Relaxed structures from a DFT study of these cases:
- a Zn vacancy near the interface of amorphous HfO2 on amorphous InGaZn4O7
- a Zn vacancy with added 2 H near the interface of amorphous HfO2 on amorphous InGaZn4O7

They can include metastable forms and reference structures, such as a clean host or a free molecule. Learned potentials proposed many of the starting structures, and made any amorphous part.

A periodic cell (Ga11H2Hf40In11O157Zn43, charge +2), relaxed in HSE06:
264
Lattice="11 0 0 0 11 0 0 0 26.5684" pbc="T T T"
O 4.391 8.599 0.207
O 10.981 7.074 0.507
O 2.995 6.451 0.656
In 1.488 2.449 0.912
O 6.775 8.934 0.947
O 9.759 9.447 0.857
Zn 7.347 7.061 1.069
Zn 0.223 10.725 1.075
O 6.187 5.502 1.291
Zn 5.888 1.771 1.479
O 1.309 4.425 1.507
Zn 2.878 8.31 1.509
In 8.019 10.464 1.528
O 5.159 10.953 1.535
O 1.875 9.896 1.624
O 10.889 1.512 2.045
Zn 4.438 5.946 1.989
O 7.827 1.379 2.209
Zn 10.22 7.847 2.169
Zn 3.333 0.009 2.265
O 2.63 1.806 2.54
Zn 5.546 9.113 2.534
O 5.386 3.208 2.626
O 8.91 4.039 2.645
Zn 6.929 4.32 2.675
O 8.467 7.154 2.724
Ga 9.306 2.277 2.754
O 4.278 7.735 2.933
Zn 1.479 5.087 3.287
O 3.465 5.344 3.61
O 7.065 9.911 3.611
O 0.112 6.461 3.657
Zn 0.966 1.753 3.789
In 3.741 3.14 3.804
O 10.213 9.098 4.006
In 9.082 5.599 4.078
O 3.992 10.488 4.1
Zn 8.198 8.512 4.271
Zn 5.793 0.086 4.54
O 9.889 1.772 4.501
O 1.716 3.436 4.502
O 7.133 4.799 4.602
Ga 3.567 6.995 4.597
O 2.165 8.326 4.577
Ga 0.397 7.878 4.818
Zn 10.054 10.848 4.841
O 5.059 1.94 5.044
O 1.221 0.251 5.191
Ga 2.685 9.989 5.222
Zn 6.404 3.26 5.441
O 8.273 7.118 5.596
O 10.015 4.847 5.85
O 4.93 7.263 5.883
Zn 1.017 4.525 6.016
Zn 6.534 6.067 6.038
Zn 9.507 2.947 6.097
O 2.305 6.012 6.094
O 9.038 10.497 6.455
O 0.151 7.844 6.645
O 6.018 10.749 6.566
O 5.31 4.363 6.733
Ga 1.129 1.24 6.784
Zn 4.668 1.329 6.823
O 7.725 2.364 6.804
O 0.304 2.829 7.035
Zn 5.222 8.908 6.978
O 3.173 9.467 6.96
Ga 7.669 0.496 7.12
Zn 3.906 5.548 7.103
In 9.329 6.414 7.265
O 2.842 1.169 7.449
Zn 1.949 7.574 7.538
Zn 10.273 9.381 7.523
O 0.469 10.908 7.94
O 7.367 5.653 7.973
In 6.477 3.719 8.422
O 5.178 2.061 8.545
Ga 2.571 10.515 8.53
O 3.417 6.712 8.582
O 9.37 8.065 8.716
O 10.419 5.496 8.761
O 6.11 8.382 8.77
Zn 0.254 3.747 8.915
O 7.679 0.241 8.985
Zn 3.194 2.389 9.197
O 2.157 4.003 9.199
O 1.98 8.856 9.293
Zn 5.738 0.516 9.578
Zn 4.051 8.387 9.581
In 7.951 9.227 9.566
O 4.175 10.381 9.607
Ga 0.148 0.62 9.683
In 6.306 6.465 9.689
O 10.268 2.203 9.798
O 1.962 0.749 9.924
O 5.179 4.701 9.904
In 3.236 5.441 10.285
Ga 9.893 6.349 10.285
O 7.412 3.451 10.384
Zn 8.076 1.638 10.562
O 10.35 10.265 10.601
O 8.058 6.52 10.884
O 4.605 7.12 10.988
O 3.752 2.307 11.138
In 1.032 8.969 11.129
O 6.285 1.079 11.352
Zn 5.578 3.067 11.375
O 10.215 4.739 11.445
O 0.016 7.256 11.389
H 5.79 9.485 11.503
In 3.495 0.245 11.561
Zn 10.437 2.813 11.648
O 7.773 9.408 11.569
Zn 8.26 4.667 11.673
O 2.323 4.987 12.146
O 5.018 9.61 12.078
Zn 9.261 10.571 12.218
Zn 2.406 2.992 12.256
O 8.989 1.591 12.371
O 1.773 10.416 12.372
O 2.581 7.736 12.515
Zn 0.486 5.734 12.635
Zn 7.893 7.794 12.665
Ga 4.512 7.91 12.712
O 0.734 2.423 12.948
Zn 6.311 0.077 13.08
O 5.09 3.96 13.197
O 6.088 7.057 13.42
O 4.278 0.714 13.5
O 8.137 4.378 13.605
O 9.298 6.876 13.687
O 1.746 7.521 13.678
Zn 3.383 4.924 13.792
Ga 8.376 2.536 13.899
Zn 6.35 5.16 13.948
O 10.003 9.94 13.908
Zn 0.865 10.793 13.999
O 6.725 1.828 14.147
Zn 10.722 8.099 14.217
O 7.126 9.488 14.161
O 2.859 3.033 14.361
O 4.299 8.543 14.564
Hf 4.834 2.349 14.676
O 0.041 4.953 14.684
Hf 0.834 2.83 14.932
Zn 3.844 10.527 14.947
O 9.754 2.38 15.146
H 0.599 5.546 15.222
O 2.095 9.809 15.341
Hf 8.963 5.814 15.435
Hf 6.136 7.963 15.447
O 3.016 5.776 15.466
O 0.952 0.984 15.555
Hf 8.537 9.903 15.578
Hf 2.614 7.804 15.743
O 6.835 6.014 15.756
O 0.599 7.45 15.913
O 8.663 7.867 15.992
O 4.823 0.849 16.126
O 4.99 3.853 16.095
O 8.217 4.04 16.291
O 7.903 0.653 16.384
O 10.324 9.745 16.516
O 6.655 9.457 16.695
O 1.61 3.466 16.769
O 4.656 7.479 16.799
Hf 8.959 2.266 17.082
Hf 3.251 4.588 17.125
Hf 1.164 10.58 17.093
O 9.802 5.974 17.341
Hf 6.573 4.551 17.435
Hf 6.103 0.199 17.563
Hf 10.344 7.918 17.554
O 2.414 8.849 17.603
O 10.393 0.974 18.039
O 2.126 0.946 18.118
O 7.301 2.786 18.229
O 10.195 3.493 18.226
O 2.83 6.206 18.26
O 4.823 4.353 18.513
Hf 0.928 2.421 18.566
Hf 4 8.006 18.573
O 8.752 8.6 18.727
O 4.829 9.943 18.688
O 7.505 5.764 18.757
O 0.19 9.546 18.765
O 7.591 0.264 18.963
O 5.201 1.564 19.196
O 2.336 3.845 19.204
Hf 9.386 5.089 19.248
O 0.429 7.058 19.335
Hf 9.427 10.558 19.521
O 5.604 7.502 19.807
Hf 4.219 3.262 20.111
Hf 1.821 5.678 20.11
Hf 7.665 7.767 20.204
Hf 7.229 1.953 20.293
Hf 4.388 0.01 20.373
O 8.578 3.641 20.438
Hf 1.096 8.817 20.4
O 2.447 10.336 20.431
O 0.664 2.051 20.546
O 2.889 7.612 20.456
O 9.057 1.141 20.733
O 10.926 4.761 20.677
O 8.966 6.457 20.879
O 3.374 1.652 21.126
O 5.927 3.408 21.105
O 8.569 9.432 21.096
O 10.961 10.406 21.105
O 3.587 5.028 21.159
O 6.169 0.492 21.352
Hf 10.02 2.728 21.585
Hf 4.766 7.423 21.688
Hf 1.621 0.7 21.819
O 4.651 9.5 21.797
O 10.985 8.021 22.055
O 6.723 8.124 22.143
O 1.435 6.011 22.253
Hf 10.214 5.939 22.457
O 5.825 5.922 22.602
O 7.872 2.483 22.651
Hf 9.828 9.828 22.786
Hf 6.352 10.15 22.831
O 10.89 1.228 22.921
O 1.792 9.717 22.939
Hf 6.606 4.072 22.953
O 1.813 3.372 23.055
Hf 3.041 4.789 23.149
O 10.324 3.984 23.161
O 3.564 7.23 23.314
O 8.285 5.495 23.407
Hf 1.534 7.734 23.487
O 8.207 10.842 23.454
O 4.669 3.535 23.647
O 8.851 8.24 23.746
O 2.365 1.046 23.763
Hf 7.117 7.102 24.053
O 5.692 0.594 24.193
O 10.954 6.711 24.424
Hf 0.6 2.489 24.492
O 5.906 8.846 24.521
Hf 7.804 1.482 24.634
O 10.852 9.597 24.625
Hf 4.059 1.94 24.875
O 7.235 3.552 24.933
Zn 9.182 4.129 24.877
O 2.467 5.719 24.874
Hf 1.879 10.451 24.947
O 9.58 2.067 25.061
O 5.611 6.105 25.215
O 2.22 8.449 25.264
Hf 3.943 7.186 25.48
Hf 9.879 8.075 25.616
O 3.675 0.044 25.74
O 2.421 2.894 25.677
O 0.004 4.098 25.724
O 8.193 7.027 25.868
O 0.846 0.839 26.047
Hf 5.526 10.165 26.135
O 7.314 0.279 26.229
Zn 5.948 4.388 26.224
O 5.187 2.566 26.366
Hf 1.142 5.583 26.449

A periodic cell (Ga11H2Hf40In11O157Zn43), relaxed in HSE06:
264
Lattice="11 0 0 0 11 0 0 0 26.5684" pbc="T T T"
O 4.402 8.62 0.094
O 10.954 7.11 0.543
O 2.956 6.487 0.633
In 1.469 2.518 0.848
O 6.784 8.97 0.887
O 9.723 9.491 0.886
Zn 0.161 10.79 1.041
Zn 7.333 7.095 1.085
O 6.16 5.536 1.309
Zn 5.882 1.797 1.426
Zn 2.861 8.384 1.37
O 1.312 4.484 1.466
O 1.862 9.97 1.494
In 7.992 10.51 1.548
O 5.152 10.98 1.492
Zn 4.401 6.003 1.941
O 10.858 1.59 2.01
Zn 3.318 0.071 2.171
Zn 10.174 7.907 2.183
O 7.801 1.431 2.264
O 2.608 1.867 2.487
Zn 5.548 9.179 2.455
O 5.364 3.227 2.602
O 8.864 4.106 2.688
Zn 6.886 4.359 2.705
Ga 9.287 2.349 2.752
O 8.423 7.229 2.768
O 4.258 7.825 2.812
Zn 1.466 5.177 3.225
O 3.447 5.457 3.629
O 7.052 9.958 3.564
Zn 0.965 1.846 3.727
O 0.097 6.494 3.666
In 3.711 3.214 3.756
O 10.262 9.147 3.933
O 3.979 10.542 4.012
In 9.01 5.686 4.117
Zn 5.768 0.196 4.417
O 1.708 3.536 4.445
Zn 8.197 8.635 4.38
O 9.937 1.849 4.484
Ga 3.697 7.131 4.496
O 7.047 4.864 4.63
O 2.198 8.321 4.63
Zn 10.125 10.915 4.734
Ga 0.399 7.922 4.795
O 4.978 2.045 5.05
O 1.276 0.3 5.11
Ga 2.728 10.023 5.187
Zn 6.324 3.346 5.494
O 8.237 7.179 5.65
O 5.032 7.402 5.711
O 9.978 4.923 5.841
Zn 0.968 4.637 5.95
Zn 9.514 3.028 6.078
Zn 6.479 6.121 6.099
O 8.924 10.437 6.165
O 2.234 6.001 6.437
O 6.01 10.842 6.406
O 0.037 7.905 6.585
Ga 1.173 1.309 6.681
O 7.729 2.414 6.74
Zn 4.646 1.288 6.794
Zn 5.333 8.982 6.809
O 0.386 2.921 6.926
O 5.286 4.47 6.889
O 3.311 9.564 6.901
Ga 7.679 0.509 6.962
In 9.394 6.549 7.306
Zn 10.168 9.525 7.414
O 2.83 1.156 7.472
Zn 3.636 5.228 7.514
Zn 1.897 7.549 7.63
O 0.208 0.183 7.767
O 7.52 5.554 7.979
In 6.524 3.663 8.428
O 6.312 8.366 8.432
O 5.234 1.994 8.529
Ga 2.631 10.428 8.498
Zn 0.563 3.802 8.732
O 10.526 5.439 8.677
O 7.734 0.256 8.77
O 9.395 8.315 8.772
O 2.521 4.097 8.939
O 3.486 6.867 8.909
O 1.503 8.995 8.905
Zn 3.296 2.327 9.228
Ga 0.237 0.826 9.5
Zn 4.574 8.363 9.54
Zn 5.762 0.482 9.598
In 6.623 6.455 9.634
O 4.178 10.258 9.622
O 10.633 2.484 9.838
In 7.751 9.316 9.806
O 2.031 0.7 9.908
O 5.252 4.879 10.032
Zn 8.227 1.383 10.432
O 7.312 3.127 10.4
Ga 10.113 5.838 10.387
In 0.021 8.799 10.393
O 10.172 10.708 10.412
In 3.189 5.502 10.454
O 8.301 6.078 10.879
O 5.939 7.936 10.931
O 4.018 2.103 11.065
O 0.402 6.927 11.055
O 6.923 10.951 11.09
Zn 5.519 3.359 11.35
O 8.894 8.808 11.517
In 3.346 0.005 11.561
Zn 8.35 4.245 11.669
O 10.332 4.519 11.688
Zn 10.74 2.639 11.805
O 1.561 9.838 12.025
O 2.26 4.628 12.097
O 3.711 6.839 12.227
Zn 9.38 10.582 12.217
O 9.061 1.577 12.274
Zn 2.711 2.692 12.425
H 1.762 9.03 12.535
H 2.834 7.161 12.596
Zn 8.264 7.336 12.558
O 4.707 9.783 12.598
Ga 5.144 7.992 12.676
Zn 0.552 5.728 12.83
Zn 6.393 10.778 12.945
O 0.994 1.896 13.046
O 5.163 4.005 13.163
O 3.705 0.978 13.481
O 6.526 7.022 13.474
O 1.562 7.406 13.54
O 8.168 4.098 13.595
Zn 3.511 5.088 13.632
O 6.541 1.606 13.776
Ga 8.267 2.264 13.849
O 9.62 6.687 13.829
Zn 0.951 0.038 13.854
O 10.205 10.021 13.861
Zn 6.476 5.066 14.053
Zn 10.817 8.171 14.214
O 7.194 9.594 14.295
O 2.987 3.248 14.419
O 10.963 4.368 14.637
Zn 4.066 10.322 14.643
Hf 4.828 2.259 14.673
O 4.531 8.284 14.705
Hf 1.162 2.839 15.036
O 2.144 9.872 14.957
O 9.281 1.519 15.172
Hf 9.326 5.311 15.345
Hf 2.534 7.788 15.326
O 3.099 5.844 15.397
Hf 8.77 10.315 15.394
Hf 6.536 7.865 15.542
O 7.302 5.927 15.644
O 0.937 1.033 15.736
O 4.801 0.731 16.032
O 5.169 3.838 15.983
O 0.624 7.777 16.039
O 8.494 8.353 16.133
O 8.256 3.8 16.244
O 7.588 0.436 16.597
O 10.354 9.957 16.551
O 1.888 3.45 16.848
Hf 1.365 10.379 16.93
O 5.343 6.556 16.995
O 5.884 9.107 17.019
Hf 3.453 4.756 17.087
Hf 8.78 2.09 17.2
O 9.817 6.029 17.168
O 2.886 8.8 17.154
Hf 6.633 4.712 17.37
Hf 10.175 8.035 17.445
Hf 5.867 0.083 17.68
O 2.026 0.778 18.137
O 10.261 3.508 18.067
Hf 4.456 7.952 18.159
O 10.171 1.006 18.278
O 7.259 2.833 18.298
O 2.998 6.259 18.353
Hf 0.935 2.359 18.524
O 4.897 4.251 18.471
O 0.41 9.391 18.605
O 7.668 5.823 18.754
O 8.812 8.66 18.914
O 4.701 9.904 18.945
O 7.464 0.248 19.052
O 5.107 1.5 19.22
Hf 9.55 5.115 19.19
O 2.301 3.809 19.293
O 0.316 6.873 19.327
Hf 9.345 10.615 19.569
O 5.626 7.452 19.81
Hf 4.184 3.237 20.075
Hf 1.842 5.684 20.109
Hf 7.191 1.981 20.305
Hf 7.665 7.692 20.262
O 8.639 3.634 20.359
Hf 1.069 8.771 20.37
O 0.608 2.005 20.512
O 2.392 10.314 20.58
Hf 4.35 10.975 20.555
O 10.929 4.689 20.731
O 2.735 7.581 20.662
O 8.971 1.127 20.835
O 8.98 6.407 20.919
O 10.865 10.335 21.035
O 5.894 3.415 21.101
O 3.328 1.672 21.17
O 3.596 5.027 21.192
O 8.344 9.512 21.279
O 6.147 0.524 21.44
Hf 9.99 2.741 21.567
Hf 4.697 7.367 21.652
Hf 1.573 0.73 21.825
O 4.721 9.433 21.872
O 6.716 7.968 22.135
O 10.953 7.975 22.057
O 1.402 5.929 22.311
Hf 10.215 5.897 22.458
O 5.75 5.881 22.65
O 7.863 2.537 22.655
Hf 6.604 10.023 22.687
Hf 9.894 9.852 22.844
O 10.84 1.161 22.935
O 1.749 3.261 22.966
Hf 6.543 4.064 22.959
O 1.592 9.728 23.001
Hf 2.968 4.686 23.135
O 10.307 3.944 23.191
O 3.571 7.274 23.35
O 8.28 5.484 23.423
Hf 1.543 7.707 23.443
O 8.287 10.877 23.541
O 4.626 3.484 23.627
O 2.358 0.994 23.77
O 8.844 8.258 23.773
Hf 7.114 7.074 24.079
O 5.73 0.602 24.232
Hf 0.544 2.474 24.48
O 10.971 6.726 24.47
O 6.068 8.892 24.475
Hf 7.762 1.497 24.632
O 10.768 9.677 24.747
Hf 4.058 1.884 24.846
Zn 9.14 4.131 24.881
O 2.467 5.675 24.853
O 7.181 3.569 24.951
Hf 1.832 10.437 24.985
O 9.544 2.101 25.092
O 5.605 6.122 25.249
O 2.152 8.418 25.259
Hf 3.915 7.161 25.446
O 2.396 2.901 25.596
Hf 9.855 8.091 25.636
O 3.663 0.022 25.733
O 10.99 4.106 25.735
O 8.195 6.994 25.896
O 0.819 0.884 26.043
Hf 5.565 10.19 26.031
Zn 5.91 4.397 26.243
O 7.297 0.373 26.288
O 5.107 2.603 26.37
Hf 1.096 5.639 26.392

A periodic cell (Ga11H2Hf40In11O157Zn43), relaxed in HSE06:
264
Lattice="11 0 0 0 11 0 0 0 26.5684" pbc="T T T"
O 4.397 8.617 0.102
O 10.955 7.108 0.545
O 2.951 6.479 0.63
In 1.462 2.514 0.844
O 6.777 8.962 0.885
O 9.712 9.488 0.884
Zn 0.151 10.787 1.035
Zn 7.324 7.086 1.077
O 6.15 5.533 1.308
Zn 5.874 1.786 1.426
Zn 2.844 8.375 1.369
O 1.305 4.478 1.462
O 1.852 9.965 1.486
O 5.143 10.969 1.502
In 7.979 10.501 1.552
Zn 4.391 5.996 1.94
O 10.846 1.582 2.009
Zn 3.307 0.06 2.175
Zn 10.156 7.9 2.174
O 7.79 1.418 2.278
Zn 5.531 9.154 2.445
O 2.597 1.857 2.483
O 5.35 3.226 2.586
Ga 9.276 2.344 2.746
O 8.854 4.1 2.671
Zn 6.876 4.351 2.696
O 8.408 7.218 2.761
O 4.23 7.815 2.814
Zn 1.448 5.161 3.222
O 3.43 5.438 3.616
O 7.024 9.94 3.561
Zn 0.955 1.833 3.721
In 3.7 3.206 3.745
O 0.078 6.476 3.66
O 10.235 9.133 3.923
O 3.95 10.546 4.032
In 9.002 5.673 4.104
Zn 5.752 0.182 4.412
O 1.696 3.519 4.443
Zn 8.171 8.619 4.372
O 9.922 1.849 4.482
Ga 3.66 7.103 4.499
O 7.045 4.851 4.622
O 2.168 8.308 4.612
Zn 10.09 10.911 4.696
Ga 0.372 7.907 4.783
O 4.981 2.039 5.025
O 1.223 0.265 5.093
Ga 2.691 10.007 5.186
Zn 6.316 3.339 5.486
O 8.227 7.161 5.637
O 5.021 7.393 5.678
O 9.977 4.906 5.833
Zn 0.975 4.624 5.949
Zn 9.503 3.016 6.083
Zn 6.457 6.112 6.079
O 8.857 10.431 6.106
O 2.249 6.003 6.397
O 5.979 10.841 6.422
O 0.011 7.892 6.577
Ga 1.126 1.276 6.664
O 7.711 2.405 6.748
Zn 4.612 1.296 6.76
Zn 5.304 8.972 6.767
O 0.379 2.907 6.93
O 5.259 4.468 6.867
O 3.256 9.48 6.899
Ga 7.655 0.504 6.968
In 9.381 6.503 7.282
Zn 10.092 9.512 7.318
O 2.803 1.091 7.388
Zn 3.612 5.221 7.547
Zn 1.951 7.595 7.563
O 0.107 0.173 7.742
O 7.512 5.537 7.957
In 6.485 3.665 8.412
O 6.265 8.336 8.373
O 5.186 1.998 8.503
Ga 2.632 10.415 8.493
Zn 0.554 3.773 8.742
O 10.502 5.414 8.685
O 9.297 8.332 8.704
O 7.773 0.242 8.784
O 3.461 6.863 8.891
O 1.481 8.986 8.894
O 2.5 4.115 8.964
Zn 3.262 2.342 9.232
Ga 0.248 0.8 9.466
Zn 4.55 8.34 9.504
Zn 5.729 0.515 9.571
In 6.611 6.431 9.61
O 4.184 10.243 9.607
O 2.062 0.745 9.819
O 10.591 2.433 9.827
In 7.595 9.297 9.807
O 5.237 4.868 9.974
In 10.843 8.634 10.178
O 7.277 3.138 10.391
Ga 10.099 5.752 10.41
Zn 8.155 1.405 10.454
In 3.17 5.569 10.515
O 10.534 10.626 10.625
O 8.285 6.061 10.874
O 5.988 7.973 10.872
O 4.015 2.115 11.071
O 0.347 6.899 11.075
O 6.848 10.98 11.079
Zn 5.49 3.401 11.346
O 8.841 8.829 11.444
In 3.47 0.045 11.575
H 1.031 10.451 11.557
Zn 8.29 4.236 11.691
O 10.275 4.437 11.691
Zn 10.737 2.565 11.793
O 2.182 4.598 12.096
O 3.8 6.713 12.21
O 1.697 10.132 12.187
Zn 9.379 10.549 12.21
O 9.04 1.533 12.259
Zn 2.714 2.711 12.457
Zn 8.247 7.345 12.527
Ga 5.103 7.921 12.607
O 4.741 9.739 12.62
H 1.87 7.622 12.743
Zn 0.486 5.542 12.896
Zn 6.403 10.763 12.966
O 0.985 1.95 13.091
O 5.172 3.996 13.166
O 3.771 0.997 13.507
Zn 3.512 5.217 13.547
O 6.524 7.048 13.468
O 8.16 4.091 13.613
O 1.458 7.329 13.565
O 6.565 1.591 13.795
O 9.583 6.684 13.811
Zn 1.005 0.043 13.892
Ga 8.279 2.256 13.853
O 10.21 10.03 13.861
Zn 6.461 5.088 14.058
Zn 10.748 8.185 14.228
O 7.227 9.602 14.311
O 3.013 3.285 14.441
O 10.98 4.415 14.636
Zn 4.092 10.331 14.648
Hf 4.857 2.287 14.678
O 4.534 8.308 14.778
O 2.174 9.876 15.03
Hf 1.191 2.876 15.051
O 9.305 1.535 15.179
Hf 9.315 5.338 15.361
O 3.098 5.877 15.383
Hf 2.572 7.829 15.404
Hf 8.798 10.33 15.409
Hf 6.545 7.891 15.529
O 7.304 5.949 15.646
O 0.974 1.066 15.758
O 5.205 3.874 15.983
O 0.617 7.737 15.995
O 4.827 0.754 16.054
O 8.529 8.362 16.133
O 8.273 3.82 16.259
O 10.398 9.96 16.544
O 7.614 0.445 16.611
O 1.906 3.49 16.874
O 5.34 6.546 17.009
O 5.915 9.102 17.044
Hf 1.383 10.422 16.964
Hf 3.487 4.786 17.051
Hf 8.798 2.104 17.208
O 9.818 6.038 17.184
O 2.872 8.771 17.209
Hf 6.642 4.72 17.385
Hf 10.204 8.042 17.448
Hf 5.884 0.088 17.688
O 10.271 3.517 18.08
O 2.058 0.811 18.168
Hf 4.484 7.945 18.185
O 10.19 1.006 18.276
O 7.273 2.838 18.305
O 3.014 6.249 18.361
Hf 0.951 2.386 18.541
O 4.902 4.246 18.47
O 0.428 9.402 18.612
O 7.673 5.836 18.769
O 8.835 8.664 18.915
O 4.705 9.911 18.946
O 7.476 0.248 19.064
O 5.125 1.504 19.232
Hf 9.553 5.123 19.203
O 2.296 3.802 19.348
O 0.334 6.885 19.33
Hf 9.359 10.621 19.574
O 5.641 7.453 19.823
Hf 4.192 3.24 20.076
Hf 1.856 5.688 20.115
Hf 7.197 1.981 20.313
Hf 7.681 7.702 20.267
O 8.643 3.64 20.369
Hf 1.08 8.771 20.379
O 0.607 2.004 20.522
O 2.401 10.316 20.588
Hf 4.358 10.977 20.56
O 10.931 4.697 20.739
O 2.75 7.585 20.667
O 8.979 1.131 20.839
O 8.991 6.416 20.927
O 10.873 10.334 21.041
O 5.901 3.419 21.107
O 3.338 1.672 21.178
O 3.615 5.042 21.202
O 8.355 9.515 21.283
O 6.155 0.525 21.448
Hf 9.994 2.743 21.574
Hf 4.704 7.362 21.663
Hf 1.579 0.733 21.829
O 4.729 9.433 21.874
O 6.725 7.97 22.14
O 10.962 7.975 22.064
O 1.412 5.929 22.315
Hf 10.222 5.898 22.466
O 7.868 2.534 22.662
O 5.761 5.884 22.664
Hf 6.606 10.024 22.696
Hf 9.9 9.854 22.848
O 10.842 1.158 22.94
O 1.753 3.256 22.962
Hf 6.549 4.062 22.964
O 1.599 9.725 23.008
Hf 2.971 4.681 23.136
O 10.314 3.942 23.2
O 8.287 5.481 23.427
O 3.58 7.283 23.359
Hf 1.551 7.706 23.449
O 4.631 3.482 23.63
O 8.291 10.874 23.55
O 2.357 0.992 23.777
O 8.85 8.256 23.776
Hf 7.118 7.071 24.081
O 5.731 0.594 24.233
Hf 0.546 2.471 24.48
O 10.976 6.722 24.475
O 6.069 8.888 24.482
Hf 7.763 1.495 24.639
Hf 4.058 1.881 24.845
O 2.47 5.675 24.849
O 10.771 9.677 24.753
Zn 9.142 4.128 24.887
O 7.183 3.567 24.956
Hf 1.833 10.433 24.991
O 9.545 2.097 25.098
O 5.608 6.121 25.256
O 2.151 8.413 25.268
Hf 3.919 7.158 25.45
O 2.398 2.901 25.594
Hf 9.856 8.089 25.637
O 3.663 0.019 25.736
O 10.992 4.101 25.737
O 8.199 6.989 25.897
O 0.819 0.884 26.046
Hf 5.562 10.185 26.034
Zn 5.906 4.391 26.244
O 7.289 0.374 26.297
O 5.108 2.595 26.368
Hf 1.095 5.638 26.388
